Relaxed structures from a DFT study of these cases:
- a single Mo adatom on hydroxylated α-Al2O3(0001), with 15.3 bridging OH per nm²
- a 2-atom Mo cluster on hydroxylated α-Al2O3(0001), with 15.3 bridging OH per nm²
- a 3-atom Mo cluster on hydroxylated α-Al2O3(0001), with 15.3 bridging OH per nm²
- a 4-atom Mo cluster on hydroxylated α-Al2O3(0001), with 15.3 bridging OH per nm²
- a 5-atom Mo cluster on hydroxylated α-Al2O3(0001), with 15.3 bridging OH per nm²
- a 6-atom Mo cluster on hydroxylated α-Al2O3(0001), with 15.3 bridging OH per nm²

They can include metastable forms and reference structures, such as a clean host or a free molecule. Learned potentials proposed many of the starting structures, and made any amorphous part.

A slab (Al49H21Mo6O84), relaxed in r2SCAN+rVV10 with the first 35 atoms held:
160
Lattice="12.5758 0 0 -6.2879 10.891 0 0 0 26" pbc="T T F"
Al 0.001 0 2
Al 8.085 1.556 2
Al 3.594 3.112 2
Al -0.897 4.668 2
Al 7.187 6.224 2
Al 2.696 7.78 2
Al -1.796 9.336 2
O 11.002 0.59 2.137
O 1.299 1.069 2.137
O 3.871 1.453 2.137
O 6.511 2.146 2.137
O 9.383 2.625 2.137
O -0.621 3.009 2.137
O 2.019 3.702 2.137
O 4.892 4.181 2.137
O 7.464 4.565 2.137
O -2.472 5.258 2.137
O 0.401 5.737 2.137
O 2.972 6.121 2.137
O 5.612 6.814 2.137
O -4.091 7.293 2.137
O -1.519 7.677 2.137
O 1.121 8.369 2.137
O 3.994 8.848 2.137
O 6.565 9.233 2.137
O -3.37 9.925 2.137
O -0.498 10.404 2.137
O 2.074 10.788 2.137
Al 5.39 1.038 3.002
Al 0.899 2.594 3.002
Al 8.984 4.149 3.002
Al 4.492 5.705 3.002
Al 0.001 7.261 3.002
Al -4.49 8.817 3.002
Al 3.594 10.373 3.002
Al 2.696 0.518 3.281
Al 10.778 2.075 3.28
Al 6.29 3.632 3.281
Al 1.798 5.189 3.282
Al -2.694 6.743 3.28
Al 5.39 8.297 3.281
Al 0.899 9.854 3.282
O 4.274 0.066 4.282
O 6.788 0.559 4.277
O 9.597 0.932 4.278
O -0.216 1.622 4.28
O 2.296 2.118 4.282
O 5.104 2.488 4.277
O 7.869 3.176 4.277
O 10.386 3.669 4.277
O 0.615 4.043 4.283
O 3.374 4.732 4.283
O 5.89 5.228 4.276
O 8.699 5.6 4.275
O -1.112 6.289 4.277
O 1.4 6.782 4.279
O 4.207 7.156 4.279
O 6.972 7.844 4.279
O -3.092 8.34 4.276
O -0.282 8.711 4.278
O 2.48 9.4 4.283
O 4.992 9.895 4.276
O -4.776 10.271 4.278
Al 12.573 0 5.14
Al 3.597 3.112 5.148
Al -0.898 4.671 5.145
Al 8.084 1.554 5.151
Al 7.189 6.221 5.154
Al 2.697 7.778 5.158
Al -1.793 9.332 5.153
Al 5.388 1.037 5.613
Al 0.898 2.599 5.608
Al 8.979 4.152 5.607
Al 4.494 5.71 5.613
Al 0.001 7.263 5.615
Al -4.491 8.81 5.609
Al 3.587 10.37 5.615
O 8.36 0.121 6.468
O 11.182 0.476 6.472
O 1.108 0.974 6.473
O 3.861 1.681 6.465
O 6.693 2.035 6.463
O 9.19 2.519 6.456
O -0.615 3.216 6.482
O 2.194 3.588 6.497
O 4.713 4.075 6.459
O 7.465 4.79 6.459
O -2.282 5.144 6.451
O 0.219 5.625 6.465
O 2.976 6.347 6.466
O 5.8 6.701 6.468
O 8.303 7.184 6.462
O -1.521 7.9 6.461
O 1.308 8.256 6.47
O 3.812 8.743 6.472
O 6.563 9.451 6.457
O -3.191 9.813 6.463
O -0.685 10.297 6.464
Al 2.695 0.509 7.376
Al 10.739 2.071 7.386
Al 6.307 3.636 7.397
Al 1.811 5.207 7.394
Al -2.689 6.74 7.391
Al 5.392 8.284 7.403
Al 0.898 9.85 7.397
Al 8.049 1.57 7.723
Al 3.614 3.147 7.708
Al -0.928 4.674 7.702
Al 7.175 6.245 7.729
Al 2.68 7.81 7.736
Al -1.82 9.356 7.727
Al 6.275 10.861 7.693
H 0.297 2.137 8.486
O 4.074 0.006 8.604
O 6.921 0.444 8.601
H 4.847 0.597 8.625
O 9.588 1.116 8.595
O -0.43 1.506 8.618
O 5.136 2.663 8.558
O 7.673 3.099 8.616
O -2.033 3.549 8.591
H 8.434 3.703 8.647
O 0.63 4.273 8.639
O 3.173 4.647 8.624
O 6.043 5.117 8.601
O 8.718 5.764 8.555
O -1.312 6.199 8.611
O 1.552 6.677 8.606
H -0.574 6.832 8.639
O 4.217 7.325 8.577
O 6.77 7.766 8.621
O -2.951 8.226 8.593
O -0.281 8.877 8.565
O 2.266 9.327 8.629
O 5.151 9.777 8.618
O -4.761 10.487 8.575
O 2.513 2.045 8.678
H 3.914 5.272 8.707
H 7.522 8.38 8.674
H 3.008 9.952 8.684
H 2.98 1.578 9.4
H 7.27 0.19 9.458
H 9.676 1.473 9.485
H 5.264 2.859 9.487
H -1.714 3.375 9.502
H 0.483 4.788 9.465
H 6.386 4.844 9.455
H 8.909 5.947 9.475
H 1.865 6.413 9.478
H 4.381 7.564 9.489
H -2.629 7.979 9.463
H -0.099 9.085 9.481
H 5.528 9.515 9.464
H -4.705 10.806 9.495
Mo 1.479 3.042 10.517
Mo -0.165 1.682 10.891
Mo -0.365 3.785 12.449
Mo 1.84 1.204 12.554
Mo 1.91 3.509 12.882
Mo -0.144 1.775 13.49

A slab (Al49H21Mo6O84), relaxed in r2SCAN+rVV10 with the first 35 atoms held:
160
Lattice="12.5758 0 0 -6.2879 10.891 0 0 0 26" pbc="T T F"
Al 0.001 0 2
Al 8.085 1.556 2
Al 3.594 3.112 2
Al -0.897 4.668 2
Al 7.187 6.224 2
Al 2.696 7.78 2
Al -1.796 9.336 2
O 11.002 0.59 2.137
O 1.299 1.069 2.137
O 3.871 1.453 2.137
O 6.511 2.146 2.137
O 9.383 2.625 2.137
O -0.621 3.009 2.137
O 2.019 3.702 2.137
O 4.892 4.181 2.137
O 7.464 4.565 2.137
O -2.472 5.258 2.137
O 0.401 5.737 2.137
O 2.972 6.121 2.137
O 5.612 6.814 2.137
O -4.091 7.293 2.137
O -1.519 7.677 2.137
O 1.121 8.369 2.137
O 3.994 8.848 2.137
O 6.565 9.233 2.137
O -3.37 9.925 2.137
O -0.498 10.404 2.137
O 2.074 10.788 2.137
Al 5.39 1.038 3.002
Al 0.899 2.594 3.002
Al 8.984 4.149 3.002
Al 4.492 5.705 3.002
Al 0.001 7.261 3.002
Al -4.49 8.817 3.002
Al 3.594 10.373 3.002
Al 2.694 0.521 3.28
Al 10.779 2.073 3.282
Al 6.289 3.63 3.283
Al 1.799 5.186 3.282
Al -2.694 6.741 3.278
Al 5.389 8.299 3.281
Al 0.902 9.855 3.279
O 4.274 0.07 4.275
O 6.788 0.559 4.278
O 9.598 0.933 4.278
O -0.217 1.625 4.281
O 2.3 2.115 4.283
O 5.103 2.488 4.287
O 7.87 3.174 4.282
O 10.382 3.671 4.283
O 0.616 4.046 4.284
O 3.378 4.733 4.285
O 5.89 5.225 4.28
O 8.701 5.598 4.279
O -1.113 6.285 4.281
O 1.399 6.779 4.28
O 4.209 7.154 4.281
O 6.967 7.846 4.274
O -3.094 8.342 4.274
O -0.282 8.713 4.271
O 2.482 9.4 4.278
O 4.991 9.895 4.275
O -4.775 10.268 4.28
Al 7.185 6.224 5.143
Al -1.794 9.338 5.122
Al 12.57 0.001 5.155
Al 8.088 1.55 5.158
Al 3.591 3.114 5.163
Al -0.894 4.663 5.156
Al 2.7 7.778 5.153
Al 5.39 1.046 5.611
Al 0.895 2.596 5.618
Al 8.978 4.137 5.612
Al 4.49 5.704 5.622
Al 0.009 7.258 5.604
Al -4.504 8.829 5.608
Al 3.596 10.37 5.616
O 8.287 7.183 6.433
O -1.526 7.89 6.434
O 1.314 8.259 6.447
O 8.362 0.119 6.463
O 11.188 0.475 6.466
O 1.108 0.963 6.458
O 3.874 1.662 6.491
O 6.698 2.03 6.47
O 9.201 2.515 6.472
O -0.625 3.237 6.472
O 2.205 3.589 6.475
O 4.708 4.069 6.476
O 7.461 4.779 6.46
O -2.286 5.144 6.478
O 0.202 5.636 6.486
O 2.971 6.34 6.473
O 5.798 6.699 6.479
O 3.816 8.739 6.471
O 6.555 9.451 6.458
O -3.174 9.837 6.463
O -0.686 10.303 6.456
Al -2.722 6.731 7.326
Al 2.674 0.535 7.39
Al 10.784 2.064 7.402
Al 6.294 3.615 7.405
Al 1.801 5.181 7.412
Al 5.395 8.296 7.415
Al 0.916 9.848 7.389
Al 12.565 0.005 7.731
Al 8.066 1.565 7.738
Al 3.583 3.135 7.747
Al -0.926 4.681 7.739
Al 7.171 6.204 7.71
Al 2.678 7.798 7.721
Al -1.784 9.346 7.659
H -0.463 6.804 8.545
O -2.945 8.21 8.521
O -0.264 8.855 8.499
O -4.731 10.446 8.534
O 6.914 0.436 8.588
O 9.608 1.093 8.57
O -0.422 1.534 8.618
O 2.443 1.997 8.586
O 5.118 2.644 8.585
O 7.666 3.087 8.631
O -2.051 3.564 8.617
O 0.608 4.229 8.591
O 3.162 4.651 8.639
O 6.051 5.095 8.621
O 8.725 5.783 8.558
O 1.518 6.682 8.58
O 4.205 7.332 8.601
O 6.832 7.762 8.559
H -3.868 8.529 8.595
O 2.274 9.318 8.616
O 5.16 9.773 8.622
H 4.897 0.551 8.685
H 0.327 2.151 8.654
H 8.42 3.7 8.674
H 3.899 5.282 8.696
O -1.289 6.281 8.66
H 3.018 9.942 8.655
O -2.159 10.829 8.739
H 7.164 0.163 9.477
H 9.781 1.286 9.491
H 2.581 1.781 9.51
H 5.287 2.887 9.496
H -1.71 3.302 9.476
H 0.773 4.451 9.509
H 6.427 4.826 9.463
H 8.799 6.081 9.488
H 1.753 6.493 9.491
H 4.284 7.639 9.506
H 6.772 7.811 9.523
H -0.163 9.025 9.459
H 5.463 9.625 9.527
H -4.606 10.48 9.501
Mo -2.014 7.585 10.473
Mo -2.271 10.101 10.918
Mo -4.067 8.942 11.812
Mo -0.755 8.835 12.233
Mo -2.786 6.924 12.512
Mo -2.538 9.127 13.61

A slab (Al49H21Mo6O84), relaxed in r2SCAN+rVV10 with the first 35 atoms held:
160
Lattice="12.5758 0 0 -6.2879 10.891 0 0 0 26" pbc="T T F"
Al 0.001 0 2
Al 8.085 1.556 2
Al 3.594 3.112 2
Al -0.897 4.668 2
Al 7.187 6.224 2
Al 2.696 7.78 2
Al -1.796 9.336 2
O 11.002 0.59 2.137
O 1.299 1.069 2.137
O 3.871 1.453 2.137
O 6.511 2.146 2.137
O 9.383 2.625 2.137
O -0.621 3.009 2.137
O 2.019 3.702 2.137
O 4.892 4.181 2.137
O 7.464 4.565 2.137
O -2.472 5.258 2.137
O 0.401 5.737 2.137
O 2.972 6.121 2.137
O 5.612 6.814 2.137
O -4.091 7.293 2.137
O -1.519 7.677 2.137
O 1.121 8.369 2.137
O 3.994 8.848 2.137
O 6.565 9.233 2.137
O -3.37 9.925 2.137
O -0.498 10.404 2.137
O 2.074 10.788 2.137
Al 5.39 1.038 3.002
Al 0.899 2.594 3.002
Al 8.984 4.149 3.002
Al 4.492 5.705 3.002
Al 0.001 7.261 3.002
Al -4.49 8.817 3.002
Al 3.594 10.373 3.002
Al 2.693 0.519 3.28
Al 10.781 2.075 3.281
Al 6.288 3.633 3.28
Al 1.798 5.188 3.281
Al -2.693 6.741 3.281
Al 5.39 8.299 3.283
Al 0.9 9.852 3.281
O 4.274 0.065 4.28
O 6.785 0.561 4.283
O 9.593 0.932 4.279
O -0.216 1.62 4.277
O 2.303 2.111 4.278
O 5.102 2.487 4.278
O 7.867 3.178 4.279
O 10.383 3.67 4.275
O 0.617 4.042 4.276
O 3.381 4.735 4.278
O 5.891 5.228 4.279
O 8.702 5.602 4.276
O -1.111 6.285 4.28
O 1.4 6.784 4.278
O 4.208 7.158 4.279
O 6.972 7.845 4.282
O -3.092 8.339 4.278
O -0.285 8.712 4.278
O 2.476 9.403 4.284
O 4.99 9.895 4.278
O -4.775 10.266 4.28
Al 8.085 1.56 5.147
Al 3.594 3.116 5.147
Al -1.797 9.333 5.139
Al -0.893 4.661 5.154
Al 7.19 6.225 5.154
Al 2.697 7.779 5.159
Al 6.285 10.889 5.152
Al 5.39 1.037 5.601
Al 0.9 2.593 5.611
Al 8.988 4.151 5.606
Al 4.491 5.713 5.616
Al 0.004 7.25 5.611
Al -4.5 8.816 5.615
Al 3.583 10.375 5.617
O 2.22 3.589 6.446
O 8.34 0.131 6.471
O 11.18 0.477 6.468
O 1.107 0.957 6.452
O 3.89 1.654 6.487
O 6.677 2.059 6.47
O 9.2 2.517 6.455
O -0.618 3.227 6.46
O 4.713 4.07 6.47
O 7.473 4.806 6.45
O -2.282 5.134 6.466
O 0.222 5.623 6.465
O 2.973 6.348 6.465
O 5.798 6.709 6.469
O 8.304 7.189 6.47
O -1.529 7.878 6.455
O 1.298 8.257 6.468
O 3.8 8.748 6.47
O 6.562 9.456 6.469
O -3.191 9.808 6.481
O -0.701 10.289 6.469
Al 2.668 0.518 7.384
Al 10.786 2.069 7.395
Al 6.313 3.69 7.373
Al 1.814 5.181 7.391
Al -2.696 6.704 7.396
Al 5.384 8.302 7.402
Al 0.888 9.85 7.395
Al 12.554 0.014 7.727
Al 8.076 1.594 7.708
Al 3.581 3.115 7.715
Al -0.901 4.674 7.728
Al 7.17 6.269 7.734
Al 2.665 7.813 7.736
Al -1.83 9.265 7.691
H 4.979 0.337 8.522
O 6.824 0.526 8.547
O 2.45 1.986 8.549
O 9.588 1.099 8.569
O -0.421 1.539 8.619
H 5.597 1.878 8.617
H 0.335 2.151 8.64
O 7.667 3.115 8.592
O -2.041 3.55 8.602
O 0.644 4.2 8.556
O 3.191 4.635 8.614
O 6.028 5.136 8.581
O 8.702 5.75 8.566
O -1.317 6.192 8.623
O 1.55 6.662 8.604
O 4.205 7.337 8.572
O 6.759 7.778 8.634
O -2.952 8.189 8.614
O -0.281 8.889 8.566
O 2.24 9.348 8.616
O 5.136 9.786 8.61
O -4.762 10.455 8.595
O 5.137 2.738 8.697
H 8.413 3.734 8.653
H 3.941 5.253 8.653
H -0.561 6.802 8.663
H 7.499 8.405 8.686
H 2.981 9.974 8.67
O -2.176 10.798 8.657
H -1.684 3.275 9.45
H 6.309 4.823 9.445
H 6.881 0.403 9.512
H 9.725 1.33 9.487
H 2.693 1.827 9.501
H 0.853 4.369 9.475
H 8.872 5.973 9.482
H 1.898 6.397 9.459
H 4.384 7.549 9.488
H -2.589 7.926 9.465
H -0.115 9.09 9.493
H 5.499 9.524 9.459
H -4.672 10.795 9.498
Mo 4.124 0.249 10.861
Mo 4.788 2.311 10.92
Mo 2.738 1.711 12.597
Mo 5.964 0.687 12.735
Mo 4.74 2.524 13.409
Mo -2.383 10.781 13.364

A slab (Al49H21Mo6O84), relaxed in r2SCAN+rVV10 with the first 35 atoms held:
160
Lattice="12.5758 0 0 -6.2879 10.891 0 0 0 26" pbc="T T F"
Al 0.001 0 2
Al 8.085 1.556 2
Al 3.594 3.112 2
Al -0.897 4.668 2
Al 7.187 6.224 2
Al 2.696 7.78 2
Al -1.796 9.336 2
O 11.002 0.59 2.137
O 1.299 1.069 2.137
O 3.871 1.453 2.137
O 6.511 2.146 2.137
O 9.383 2.625 2.137
O -0.621 3.009 2.137
O 2.019 3.702 2.137
O 4.892 4.181 2.137
O 7.464 4.565 2.137
O -2.472 5.258 2.137
O 0.401 5.737 2.137
O 2.972 6.121 2.137
O 5.612 6.814 2.137
O -4.091 7.293 2.137
O -1.519 7.677 2.137
O 1.121 8.369 2.137
O 3.994 8.848 2.137
O 6.565 9.233 2.137
O -3.37 9.925 2.137
O -0.498 10.404 2.137
O 2.074 10.788 2.137
Al 5.39 1.038 3.002
Al 0.899 2.594 3.002
Al 8.984 4.149 3.002
Al 4.492 5.705 3.002
Al 0.001 7.261 3.002
Al -4.49 8.817 3.002
Al 3.594 10.373 3.002
Al 2.696 0.519 3.282
Al 10.78 2.073 3.28
Al 6.288 3.632 3.282
Al 1.799 5.187 3.281
Al -2.696 6.745 3.279
Al 5.39 8.298 3.282
Al 0.899 9.854 3.282
O 4.278 0.067 4.282
O 6.789 0.56 4.281
O 9.597 0.932 4.278
O -0.216 1.621 4.28
O 2.298 2.115 4.278
O 5.109 2.489 4.282
O 7.868 3.175 4.281
O 10.379 3.672 4.277
O 0.614 4.044 4.276
O 3.378 4.732 4.281
O 5.89 5.226 4.276
O 8.698 5.599 4.279
O -1.114 6.291 4.275
O 1.399 6.782 4.277
O 4.208 7.154 4.279
O 6.969 7.846 4.276
O -3.09 8.341 4.278
O -0.284 8.712 4.281
O 2.48 9.398 4.281
O 4.992 9.894 4.277
O -4.775 10.269 4.278
Al 8.087 1.554 5.147
Al -0.897 4.67 5.131
Al 3.596 3.11 5.152
Al 7.181 6.225 5.152
Al 2.699 7.774 5.157
Al -1.796 9.338 5.157
Al -6.286 10.888 5.154
Al 5.389 1.038 5.618
Al 0.898 2.591 5.612
Al 8.976 4.154 5.608
Al 4.491 5.705 5.617
Al 0.003 7.265 5.603
Al -4.495 8.825 5.611
Al 3.593 10.362 5.61
O 8.293 7.187 6.447
O 8.361 0.115 6.461
O 11.185 0.472 6.461
O 1.111 0.965 6.466
O 3.874 1.678 6.47
O 6.696 2.034 6.485
O 9.194 2.519 6.467
O -0.639 3.228 6.454
O 2.205 3.59 6.461
O 4.713 4.077 6.473
O 7.458 4.779 6.463
O -2.277 5.164 6.461
O 0.217 5.63 6.457
O 2.969 6.339 6.469
O 5.8 6.695 6.47
O -1.517 7.899 6.468
O 1.307 8.252 6.467
O 3.811 8.736 6.468
O 6.566 9.458 6.465
O -3.183 9.819 6.465
O -0.68 10.298 6.473
Al 2.695 0.52 7.4
Al 10.778 2.053 7.376
Al 6.29 3.632 7.404
Al 1.803 5.176 7.41
Al -2.714 6.771 7.365
Al 5.4 8.291 7.396
Al 0.903 9.839 7.393
Al 12.554 0.027 7.729
Al 8.07 1.54 7.713
Al 3.57 3.13 7.718
Al -0.893 4.676 7.675
Al 7.189 6.235 7.727
Al 2.681 7.787 7.731
Al -1.815 9.365 7.739
H 9.564 3.927 8.488
O 0.61 4.195 8.538
O 8.759 5.784 8.521
H -0.48 6.891 8.504
O 6.949 0.428 8.623
O 9.613 1.098 8.561
O -0.447 1.566 8.609
O 2.437 2.006 8.595
O 5.102 2.68 8.611
O 7.724 3.094 8.581
O 10.481 3.591 8.606
O 3.174 4.649 8.624
O 6.07 5.111 8.629
O -1.227 6.261 8.621
O 1.532 6.666 8.594
O 4.221 7.315 8.57
O 6.771 7.758 8.62
O -2.961 8.234 8.565
H 7.523 8.375 8.647
O -0.272 8.869 8.566
O 2.278 9.311 8.624
O 5.141 9.779 8.606
O -4.775 10.448 8.577
O -2.223 10.88 8.636
H 4.811 0.609 8.689
H 0.297 2.189 8.663
H 3.905 5.288 8.652
H 3.037 9.917 8.652
H 7.34 0.116 9.444
H 9.833 1.306 9.472
H 2.77 1.758 9.459
H 5.128 3.068 9.488
H 7.594 3.067 9.532
H 0.631 4.363 9.497
H 6.433 4.946 9.503
H 8.981 5.798 9.478
H 1.78 6.399 9.484
H 4.376 7.552 9.485
H -2.851 8.006 9.496
H -0.116 9.066 9.491
H 5.506 9.515 9.454
H -4.61 10.69 9.488
Mo -1.894 3.863 10.823
Mo -1.319 5.926 10.814
Mo 9.169 5.474 12.423
Mo -0.178 4.497 12.805
Mo 10.316 3.667 13.302
Mo -1.481 6.318 13.32

A slab (Al49H21Mo6O84, net moment 2 μB), relaxed in r2SCAN+rVV10 with the first 35 atoms held:
160
Lattice="12.5758 0 0 -6.2879 10.891 0 0 0 26" pbc="T T F"
Al 0.001 0 2
Al 8.085 1.556 2
Al 3.594 3.112 2
Al -0.897 4.668 2
Al 7.187 6.224 2
Al 2.696 7.78 2
Al -1.796 9.336 2
O 11.002 0.59 2.137
O 1.299 1.069 2.137
O 3.871 1.453 2.137
O 6.511 2.146 2.137
O 9.383 2.625 2.137
O -0.621 3.009 2.137
O 2.019 3.702 2.137
O 4.892 4.181 2.137
O 7.464 4.565 2.137
O -2.472 5.258 2.137
O 0.401 5.737 2.137
O 2.972 6.121 2.137
O 5.612 6.814 2.137
O -4.091 7.293 2.137
O -1.519 7.677 2.137
O 1.121 8.369 2.137
O 3.994 8.848 2.137
O 6.565 9.233 2.137
O -3.37 9.925 2.137
O -0.498 10.404 2.137
O 2.074 10.788 2.137
Al 5.39 1.038 3.002
Al 0.899 2.594 3.002
Al 8.984 4.149 3.002
Al 4.492 5.705 3.002
Al 0.001 7.261 3.002
Al -4.49 8.817 3.002
Al 3.594 10.373 3.002
Al 2.694 0.521 3.28
Al 10.78 2.074 3.283
Al 6.289 3.63 3.283
Al 1.798 5.186 3.283
Al -2.694 6.74 3.278
Al 5.389 8.299 3.281
Al 0.902 9.855 3.279
O 4.275 0.069 4.275
O 6.788 0.559 4.278
O 9.598 0.933 4.278
O -0.216 1.624 4.28
O 2.3 2.116 4.283
O 5.103 2.488 4.286
O 7.87 3.174 4.282
O 10.382 3.672 4.283
O 0.617 4.046 4.284
O 3.378 4.732 4.284
O 5.89 5.225 4.279
O 8.701 5.598 4.278
O -1.113 6.285 4.281
O 1.399 6.779 4.28
O 4.209 7.154 4.281
O 6.967 7.846 4.274
O -3.094 8.342 4.274
O -0.282 8.713 4.271
O 2.482 9.399 4.278
O 4.992 9.895 4.275
O -4.776 10.269 4.28
Al 7.185 6.224 5.142
Al -1.794 9.338 5.122
Al 12.57 0.001 5.155
Al 8.089 1.55 5.158
Al 3.591 3.114 5.162
Al -0.894 4.663 5.156
Al 2.701 7.778 5.153
Al 5.391 1.045 5.611
Al 0.895 2.596 5.617
Al 8.978 4.137 5.612
Al 4.489 5.704 5.622
Al 0.009 7.258 5.603
Al -4.503 8.829 5.607
Al 3.596 10.37 5.616
O 8.287 7.183 6.434
O -1.526 7.889 6.433
O 1.315 8.259 6.446
O 8.362 0.119 6.463
O 11.188 0.475 6.467
O 1.109 0.962 6.458
O 3.874 1.662 6.491
O 6.698 2.03 6.471
O 9.201 2.515 6.472
O -0.624 3.237 6.472
O 2.205 3.588 6.476
O 4.708 4.068 6.476
O 7.461 4.779 6.459
O -2.287 5.145 6.477
O 0.202 5.636 6.487
O 2.97 6.34 6.473
O 5.798 6.699 6.477
O 3.816 8.739 6.47
O 6.556 9.451 6.458
O -3.173 9.838 6.463
O -0.686 10.303 6.457
Al -2.722 6.731 7.326
Al 2.675 0.535 7.387
Al 10.784 2.065 7.402
Al 6.294 3.614 7.404
Al 1.8 5.181 7.413
Al 5.395 8.296 7.414
Al 0.917 9.848 7.389
Al 12.565 0.005 7.731
Al 8.067 1.566 7.738
Al 3.583 3.136 7.746
Al -0.927 4.682 7.739
Al 7.17 6.204 7.709
Al 2.679 7.798 7.721
Al -1.783 9.345 7.658
H -0.468 6.808 8.544
O -2.946 8.212 8.52
O -0.264 8.855 8.498
O -4.73 10.445 8.533
O 6.915 0.436 8.589
O 9.609 1.093 8.57
O -0.422 1.534 8.619
O 2.444 1.997 8.586
O 5.117 2.644 8.584
O 7.666 3.087 8.631
O -2.051 3.565 8.617
O 0.607 4.23 8.591
O 3.162 4.651 8.639
O 6.05 5.095 8.619
O 8.723 5.784 8.559
O 1.519 6.682 8.579
O 4.206 7.332 8.6
O 6.832 7.762 8.558
H -3.869 8.53 8.592
O 2.274 9.317 8.617
O 5.159 9.773 8.621
H 4.898 0.549 8.688
H 0.327 2.15 8.656
H 8.419 3.701 8.674
H 3.899 5.281 8.696
O -1.293 6.283 8.658
H 3.019 9.94 8.656
O -2.158 10.827 8.741
H 7.174 0.158 9.473
H 9.782 1.289 9.49
H 2.593 1.781 9.509
H 5.285 2.891 9.494
H -1.71 3.303 9.476
H 0.772 4.452 9.508
H 6.426 4.828 9.462
H 8.79 6.084 9.488
H 1.751 6.495 9.492
H 4.285 7.638 9.506
H 6.764 7.804 9.522
H -0.165 9.014 9.46
H 5.464 9.62 9.525
H -4.602 10.486 9.498
Mo -2.028 7.587 10.475
Mo -2.274 10.082 10.912
Mo -4.094 8.932 11.797
Mo -0.773 8.83 12.256
Mo -2.815 6.935 12.52
Mo -2.561 9.132 13.609

A slab (Al49H21Mo6O84), relaxed in r2SCAN+rVV10 with the first 35 atoms held:
160
Lattice="12.5758 0 0 -6.2879 10.891 0 0 0 26" pbc="T T F"
Al 0.001 0 2
Al 8.085 1.556 2
Al 3.594 3.112 2
Al -0.897 4.668 2
Al 7.187 6.224 2
Al 2.696 7.78 2
Al -1.796 9.336 2
O 11.002 0.59 2.137
O 1.299 1.069 2.137
O 3.871 1.453 2.137
O 6.511 2.146 2.137
O 9.383 2.625 2.137
O -0.621 3.009 2.137
O 2.019 3.702 2.137
O 4.892 4.181 2.137
O 7.464 4.565 2.137
O -2.472 5.258 2.137
O 0.401 5.737 2.137
O 2.972 6.121 2.137
O 5.612 6.814 2.137
O -4.091 7.293 2.137
O -1.519 7.677 2.137
O 1.121 8.369 2.137
O 3.994 8.848 2.137
O 6.565 9.233 2.137
O -3.37 9.925 2.137
O -0.498 10.404 2.137
O 2.074 10.788 2.137
Al 5.39 1.038 3.002
Al 0.899 2.594 3.002
Al 8.984 4.149 3.002
Al 4.492 5.705 3.002
Al 0.001 7.261 3.002
Al -4.49 8.817 3.002
Al 3.594 10.373 3.002
Al 2.696 0.519 3.283
Al 10.781 2.073 3.279
Al 6.288 3.631 3.28
Al 1.799 5.188 3.281
Al -2.695 6.745 3.279
Al 5.389 8.299 3.283
Al 0.899 9.852 3.283
O 4.275 0.065 4.284
O 6.785 0.561 4.277
O 9.6 0.932 4.276
O -0.211 1.618 4.277
O 2.299 2.112 4.281
O 5.107 2.488 4.282
O 7.864 3.179 4.277
O 10.38 3.674 4.274
O 0.617 4.044 4.272
O 3.381 4.732 4.281
O 5.893 5.225 4.28
O 8.696 5.6 4.279
O -1.116 6.29 4.275
O 1.399 6.78 4.279
O 4.209 7.154 4.28
O 6.97 7.848 4.28
O -3.091 8.338 4.281
O -0.285 8.71 4.282
O 2.481 9.397 4.278
O 4.992 9.896 4.283
O -4.774 10.269 4.285
Al 8.085 1.555 5.137
Al -0.895 4.67 5.128
Al 7.184 6.227 5.145
Al 0 0 5.158
Al 3.597 3.11 5.156
Al 2.697 7.777 5.157
Al -1.795 9.333 5.158
Al 5.386 1.035 5.619
Al 0.906 2.588 5.607
Al 8.979 4.154 5.605
Al 4.487 5.703 5.615
Al 0.003 7.258 5.614
Al -4.495 8.824 5.616
Al 3.595 10.37 5.617
O 8.345 0.106 6.44
O 9.176 2.516 6.439
O -0.63 3.211 6.433
O 11.194 0.491 6.477
O 1.107 0.968 6.488
O 3.872 1.675 6.475
O 6.689 2.033 6.486
O 2.21 3.59 6.459
O 4.715 4.074 6.471
O 7.472 4.777 6.484
O -2.293 5.164 6.462
O 0.209 5.621 6.459
O 2.969 6.341 6.467
O 5.799 6.696 6.464
O 8.298 7.186 6.46
O -1.515 7.89 6.476
O 1.307 8.249 6.468
O 3.811 8.74 6.469
O 6.56 9.457 6.469
O -3.183 9.81 6.475
O -0.682 10.293 6.471
Al 2.701 0.513 7.411
Al 10.741 2.094 7.382
Al 6.284 3.623 7.41
Al 1.807 5.181 7.405
Al -2.698 6.758 7.376
Al 5.389 8.295 7.404
Al 0.902 9.834 7.398
Al 12.55 0.015 7.735
Al 8.07 1.525 7.691
Al 3.575 3.13 7.726
Al -0.896 4.623 7.664
Al 7.159 6.235 7.705
Al 2.674 7.789 7.736
Al -1.804 9.361 7.737
O 9.619 1.061 8.509
H 8.489 3.667 8.546
O 0.644 4.196 8.527
O 6.951 0.434 8.623
O 2.435 2.006 8.598
H 0.41 2.148 8.603
O 5.118 2.669 8.602
O -2.036 3.555 8.568
O 3.185 4.653 8.622
O 6.083 5.093 8.629
O 8.711 5.838 8.63
O 1.526 6.663 8.602
O 4.219 7.314 8.569
O 6.767 7.756 8.617
O -2.923 8.22 8.606
H 7.498 8.395 8.646
O -0.271 8.869 8.575
O 2.273 9.313 8.621
O 5.136 9.784 8.606
O -4.772 10.434 8.577
O -2.221 10.874 8.636
H 4.811 0.605 8.695
O -0.379 1.569 8.694
O 7.728 3.06 8.657
H 3.929 5.276 8.654
O -1.314 6.137 8.671
H 3.019 9.938 8.662
H -0.538 6.725 8.765
H 7.351 0.142 9.448
H 9.648 1.343 9.471
H 2.728 1.78 9.484
H 5.194 3.026 9.489
H 0.652 4.377 9.479
H 6.478 4.899 9.491
H 8.586 6.305 9.472
H 1.828 6.383 9.469
H 4.393 7.521 9.487
H -2.619 7.997 9.491
H -0.098 9.097 9.489
H 5.426 9.562 9.493
H -4.607 10.64 9.498
Mo -2.175 4.846 10.336
Mo -1.391 2.661 10.496
Mo 8.571 3.014 10.968
H 7.844 4.748 11.121
Mo -1.117 4.307 12.451
Mo 9.062 4.565 12.63
Mo 10.156 2.319 12.684
